Relaxed point defects in PtAs2 (Pa-3)

Each is one defect in a periodic cell, named by the atoms that it adds and removes. Nearby atoms may have rearranged, and its site needn't be the most stable one. Unless it was free, the lattice is the bulk crystal's, which may come from another functional.

One As vacancy (As47Pt24), relaxed in r2SCAN+rVV10:
71
Lattice="-5.9898 -5.9898 5.9898 -5.9898 5.9898 5.9898 5.9898 0 -23.9591" pbc="T T T"
As 0.706 -2.287 -18.667
As 2.298 0.709 -18.656
As 0.694 3.706 -18.657
Pt 0.006 -5.977 -17.962
As 3.7 -0.694 -17.282
As -0.694 2.306 -17.267
As -0.65 -3.679 -17.248
As 0.705 -0.717 -15.679
Pt -2.984 0.008 -14.963
Pt 2.985 -0.022 -14.986
Pt 0.003 3.017 -14.963
Pt -0.044 -2.967 -14.943
As -0.696 -5.272 -14.268
As -2.327 -2.283 -14.25
As -0.676 0.696 -14.278
As -2.296 3.718 -14.309
As 0.687 -2.285 -12.677
As 2.307 0.683 -12.686
As -3.682 0.725 -12.633
Pt -2.993 -2.984 -11.967
Pt 0.005 0.003 -11.975
Pt -2.977 3.033 -12.026
As -0.69 -3.689 -11.275
As -2.29 -0.684 -11.263
As -0.725 2.291 -11.273
As -3.704 -3.687 -9.683
As 0.708 -0.7 -9.68
As -5.27 -0.645 -9.669
Pt -2.962 -0.037 -8.96
Pt -0.024 2.98 -8.993
As -2.505 3.48 -8.493
As -2.28 -2.331 -8.284
As -0.693 0.68 -8.278
As -5.302 -2.299 -6.664
As -3.698 0.7 -6.708
Pt -2.991 -2.993 -5.99
Pt -5.989 0.004 -5.984
Pt 0.005 -0.002 -5.985
Pt -3.008 2.981 -6.015
As -2.305 -0.686 -5.297
As -0.712 2.302 -5.309
As -3.696 -3.703 -3.696
As -5.305 -0.712 -3.682
As -3.689 2.287 -3.696
Pt -2.996 -0.006 -2.988
Pt -5.982 2.986 -2.991
As -2.303 -2.306 -2.303
As -6.704 0.666 -2.293
As -0.697 0.698 -2.294
As -2.301 3.684 -2.299
As -5.32 -2.3 -0.716
As -3.689 0.698 -0.692
As -5.283 3.687 -0.692
Pt -2.998 -2.993 -0.001
Pt -5.99 -0.003 0
Pt -2.977 2.997 0.006
As -8.286 -0.721 0.669
As -2.296 -0.691 0.697
As -6.68 2.297 0.697
As -3.704 -3.693 2.302
As -5.299 -0.693 2.298
As -3.682 2.302 2.293
As -5.29 5.3 2.307
Pt -5.997 -2.994 2.992
Pt -8.977 -0.007 2.987
Pt -3 0.012 3.002
Pt -5.984 2.999 3.001
As -6.686 0.701 3.689
As -9.678 0.697 5.292
Pt -5.989 0.009 5.989
As -8.281 -0.69 6.684
